Relaxed structures: K0.5Ag0.5Nb0.5Sb0.5O3/KTaO3 on GdScO3(001)

Each layer is strained to the substrate's lattice, and an alloy is one ordered cell. In a superlattice, the layers' middles were held while the interfaces relaxed.

Bulk K0.5Ag0.5Nb0.5Sb0.5O3, strained in its (001) plane, started from a⁻a⁻c⁻ tilts (K0.5Ag0.5Nb0.5Sb0.5O3), relaxed in r2SCAN:
{"group": "P-1", "cell": {"a": 5.601, "b": 5.601, "c": 7.916, "alpha": 90.0, "beta": 90.0, "gamma": 90.0}, "sites": [["Ag", "2i", 0, 0.5, 0.2501], ["K", "2i", 0.5, 0, 0.75], ["Nb", "1a", 0, 0, 0], ["Nb", "1h", 0.5, 0.5, 0.5], ["O", "2i", 0.0015, 0.9996, 0.7497], ["O", "2i", 0.2489, 0.7496, 0.4989], ["O", "2i", 0.2496, 0.251, 0.0008], ["O", "2i", 0.2499, 0.2494, 0.4992], ["O", "2i", 0.2505, 0.7499, 0.0011], ["O", "2i", 0.4977, 0.5003, 0.7503], ["Sb", "1b", 0, 0, 0.5], ["Sb", "1e", 0.5, 0.5, 0]]}

A superlattice of the two layers (6 Ag, 18 K, 6 Nb, 72 O, 5 Sb and 13 Ta atoms), relaxed in r2SCAN:
120
Lattice="5.601 0 0 0 5.601 0 0.0002 0.0005 47.7726" pbc="T T T"
Ta 2.799 2.8 -0.003
O 0.001 0.017 1.982
K 2.8 0 1.973
O 2.8 2.79 1.977
Ag 5.599 2.8 1.978
O 1.398 4.2 3.942
O 4.204 4.198 3.941
Sb 0 -0.001 3.954
O 1.397 1.402 3.967
O 4.202 1.4 3.966
Nb 2.801 2.801 3.963
K 2.801 0 5.937
Ag 0 2.8 5.94
O 2.802 2.818 5.946
O 5.6 5.576 5.931
Nb 0 0 7.915
O 1.405 1.399 7.898
O 4.205 1.409 7.899
Sb 2.801 2.801 7.915
O 1.396 4.193 7.932
O 4.196 4.203 7.933
O 0.001 0.029 9.897
K 2.8 0.001 9.894
Ag 0 2.8 9.894
O 2.799 2.781 9.892
Sb 0 0 11.873
O 1.397 1.401 11.891
O 4.204 1.4 11.889
Nb 2.801 2.801 11.873
O 1.398 4.202 11.857
O 4.205 4.201 11.855
O 5.6 5.572 13.85
K 2.801 0 13.852
Ag 0 2.801 13.852
O 2.802 2.821 13.854
O 1.4 1.403 15.816
O 4.201 1.403 15.818
Sb 2.801 2.801 15.831
O 1.401 4.199 15.845
O 4.201 4.198 15.847
Nb 0 5.6 15.833
O 0.001 0.021 17.82
K 2.801 0 17.813
Ag 0.001 2.799 17.809
O 2.799 2.787 17.804
Sb 0 0.001 19.8
O 1.398 1.401 19.81
O 4.205 1.402 19.809
Nb 2.801 2.801 19.792
O 1.398 4.201 19.791
O 4.204 4.201 19.789
K 2.801 0 21.78
Ag 0.002 2.8 21.769
O 2.802 2.808 21.777
O 0 5.589 21.776
O 1.401 1.402 23.767
O 4.198 1.398 23.769
Ta 2.801 2.8 23.763
O 1.405 4.203 23.776
O 4.2 4.2 23.776
Ta 0 5.599 23.765
O 0.001 0.002 25.758
K 2.801 0 25.766
K 0 2.8 25.759
O 2.8 2.798 25.77
Ta 0 0 27.768
O 1.4 1.4 27.767
O 4.202 1.4 27.767
Ta 2.801 2.8 27.764
O 1.4 4.201 27.766
O 4.202 4.202 27.765
O 0 0 29.766
K 2.801 0 29.767
K 0 2.801 29.767
O 2.801 2.801 29.769
Ta 0 0.001 31.77
O 1.4 1.401 31.769
O 4.2 1.4 31.77
Ta 2.801 2.801 31.77
O 1.401 4.202 31.769
O 4.201 4.201 31.77
O 0.001 0.001 33.77
K 2.801 0.001 33.77
K 0 2.801 33.77
O 2.8 2.801 33.77
Ta 0 0.001 35.77
O 1.4 1.401 35.771
O 4.2 1.4 35.77
Ta 2.801 2.801 35.77
O 1.401 4.202 35.771
O 4.201 4.201 35.77
K 2.801 0.001 37.771
O 5.6 0 37.771
K 0 2.801 37.771
O 2.802 2.801 37.771
Ta 0 0.001 39.766
O 1.4 1.401 39.769
O 4.201 1.4 39.77
Ta 2.801 2.801 39.773
O 1.4 4.202 39.769
O 4.201 4.202 39.77
O 0 0.002 41.77
K 2.801 0.001 41.769
K 0 2.801 41.769
O 2.8 2.801 41.768
Ta 0 0.001 43.762
O 1.4 1.401 43.77
O 4.201 1.401 43.769
Ta 2.801 2.802 43.773
O 1.4 4.202 43.767
O 4.202 4.202 43.767
K 2.8 0.001 45.769
K 0 2.802 45.776
O 2.801 2.805 45.762
O 0 5.598 45.772
Nb 5.6 0.002 47.763
O 1.406 1.398 47.751
O 4.2 1.402 47.753
O 1.4 4.199 47.764
O 4.198 4.202 47.764
